Relaxed structures from a DFT study of the gas-phase silylation ZnCl2 + SiH2Cl2 → Zn(SiHCl2)Cl + HCl

They can include metastable forms and fragments. Learned potentials proposed many of the starting structures.

A free molecule (3 Cl, 1 H, 1 Si and 1 Zn atoms, singlet), relaxed in ωB97X-D3(BJ):
6
pbc="F F F"
Zn 0.518 1.314 0.629
Cl 1.063 3.176 1.444
Cl -1.798 -1.414 0.681
Si -0.11 -0.745 -0.28
H 0.882 -1.84 -0.204
Cl -0.556 -0.491 -2.27
